Relaxed structures from a DFT study of Si3Ge (P-4m2) with Al on 2.08% of the Ge sites (2.5×10²⁰ cm⁻³); ordered alloy, periodic array of neutral dopants, at the undoped r2SCAN lattice

They can include metastable forms, forms that only their symmetry keeps from distorting, and reference structures, such as a clean host or a free molecule. Many lattices were held, and may come from another functional.

A doped cell (1 Al, 47 Ge and 144 Si atoms), relaxed in r2SCAN on the undoped crystal's lattice:
192
Lattice="15.5421 0 0 0 15.5421 0 0 0 16.4779" pbc="T T T"
Al 0 0 0
Ge 0 3.884 0.01
Ge 3.881 3.881 0
Ge 7.771 3.883 -0.001
Ge 11.661 3.881 0
Ge 0 7.771 0.003
Ge 3.883 7.771 0.001
Ge 7.771 7.771 0
Ge 11.659 7.771 0.001
Ge 0 11.658 0.01
Ge 3.881 11.661 0
Ge 7.771 11.659 -0.001
Ge 11.661 11.661 0
Si 3.878 1.939 1.403
Si 7.771 1.941 1.404
Si 11.664 1.939 1.403
Si 0 1.955 1.422
Si 0 5.83 1.399
Si 3.884 5.825 1.4
Si 7.771 5.827 1.402
Si 11.658 5.825 1.4
Si 0 9.712 1.399
Si 3.884 9.717 1.4
Si 7.771 9.715 1.402
Si 11.658 9.717 1.4
Si 0 13.587 1.422
Si 3.878 13.604 1.403
Si 7.771 13.601 1.404
Si 11.664 13.604 1.403
Si 5.823 1.944 2.744
Si 9.719 1.944 2.744
Si 1.943 5.826 2.746
Si 5.827 5.826 2.744
Si 9.715 5.826 2.744
Si 13.599 5.826 2.746
Si 1.943 9.716 2.746
Si 5.827 9.716 2.744
Si 9.715 9.716 2.744
Si 13.599 9.716 2.746
Si 5.823 13.598 2.744
Si 9.719 13.598 2.744
Si 1.936 1.958 2.755
Si 13.606 1.958 2.755
Si 1.936 13.584 2.755
Si 13.606 13.584 2.755
Si 1.942 0 4.082
Si 5.825 0 4.087
Si 9.717 0 4.087
Si 13.6 0 4.082
Si 1.954 3.89 4.101
Si 5.827 3.885 4.092
Si 9.716 3.885 4.092
Si 13.589 3.89 4.101
Si 1.945 7.771 4.087
Si 5.826 7.771 4.084
Si 9.716 7.771 4.084
Si 13.598 7.771 4.087
Si 1.954 11.652 4.101
Si 5.827 11.657 4.092
Si 9.716 11.657 4.092
Si 13.589 11.652 4.101
Ge 0 0 5.487
Ge 3.881 0 5.491
Ge 7.771 0 5.486
Ge 11.661 0 5.491
Ge 0 3.887 5.491
Ge 3.89 3.892 5.504
Ge 7.771 3.886 5.493
Ge 11.652 3.892 5.504
Ge 0 7.771 5.486
Ge 3.886 7.771 5.491
Ge 7.771 7.771 5.481
Ge 11.656 7.771 5.491
Ge 0 11.655 5.491
Ge 3.89 11.65 5.504
Ge 7.771 11.656 5.493
Ge 11.652 11.65 5.504
Si 0 1.943 6.893
Si 3.887 1.942 6.897
Si 7.771 1.941 6.892
Si 11.655 1.942 6.897
Si 0 5.83 6.894
Si 3.89 5.834 6.902
Si 7.771 5.834 6.889
Si 11.652 5.834 6.902
Si 0 9.712 6.894
Si 3.89 9.708 6.902
Si 7.771 9.708 6.889
Si 11.652 9.708 6.902
Si 0 13.599 6.893
Si 3.887 13.6 6.897
Si 7.771 13.601 6.892
Si 11.655 13.6 6.897
Si 1.942 1.942 8.239
Si 5.83 1.942 8.239
Si 9.712 1.942 8.239
Si 13.6 1.942 8.239
Si 1.942 5.83 8.239
Si 5.835 5.835 8.239
Si 9.707 5.835 8.239
Si 13.6 5.83 8.239
Si 1.942 9.712 8.239
Si 5.835 9.707 8.239
Si 9.707 9.707 8.239
Si 13.6 9.712 8.239
Si 1.942 13.6 8.239
Si 5.83 13.6 8.239
Si 9.712 13.6 8.239
Si 13.6 13.6 8.239
Si 1.943 0 9.585
Si 5.83 0 9.584
Si 9.712 0 9.584
Si 13.599 0 9.585
Si 1.942 3.887 9.581
Si 5.834 3.89 9.576
Si 9.708 3.89 9.576
Si 13.6 3.887 9.581
Si 1.941 7.771 9.586
Si 5.834 7.771 9.589
Si 9.708 7.771 9.589
Si 13.601 7.771 9.586
Si 1.942 11.655 9.581
Si 5.834 11.652 9.576
Si 9.708 11.652 9.576
Si 13.6 11.655 9.581
Ge 0 0 10.991
Ge 3.887 0 10.987
Ge 7.771 0 10.992
Ge 11.655 0 10.987
Ge 0 3.881 10.987
Ge 3.892 3.89 10.974
Ge 7.771 3.886 10.987
Ge 11.65 3.89 10.974
Ge 0 7.771 10.992
Ge 3.886 7.771 10.985
Ge 7.771 7.771 10.997
Ge 11.656 7.771 10.985
Ge 0 11.661 10.987
Ge 3.892 11.652 10.974
Ge 7.771 11.656 10.987
Ge 11.65 11.652 10.974
Si 0 1.942 12.395
Si 7.771 1.945 12.391
Si 3.89 1.954 12.377
Si 11.652 1.954 12.377
Si 0 5.825 12.391
Si 3.885 5.827 12.386
Si 7.771 5.826 12.394
Si 11.657 5.827 12.386
Si 0 9.717 12.391
Si 3.885 9.716 12.386
Si 7.771 9.716 12.394
Si 11.657 9.716 12.386
Si 0 13.6 12.395
Si 3.89 13.589 12.377
Si 7.771 13.598 12.391
Si 11.652 13.589 12.377
Si 1.958 1.936 13.723
Si 5.826 1.943 13.732
Si 9.716 1.943 13.732
Si 13.584 1.936 13.723
Si 1.944 5.823 13.734
Si 5.826 5.827 13.733
Si 9.716 5.827 13.733
Si 13.598 5.823 13.734
Si 1.944 9.719 13.734
Si 5.826 9.715 13.733
Si 9.716 9.715 13.733
Si 13.598 9.719 13.734
Si 1.958 13.606 13.723
Si 5.826 13.599 13.732
Si 9.716 13.599 13.732
Si 13.584 13.606 13.723
Si 1.955 0 15.056
Si 5.83 0 15.079
Si 9.712 0 15.079
Si 13.587 0 15.056
Si 1.939 3.878 15.075
Si 5.825 3.884 15.078
Si 9.717 3.884 15.078
Si 13.604 3.878 15.075
Si 1.941 7.771 15.074
Si 5.827 7.771 15.076
Si 9.715 7.771 15.076
Si 13.601 7.771 15.074
Si 1.939 11.664 15.075
Si 5.825 11.658 15.078
Si 9.717 11.658 15.078
Si 13.604 11.664 15.075
Ge 3.884 0 16.467
Ge 7.771 0 16.475
Ge 11.658 0 16.467
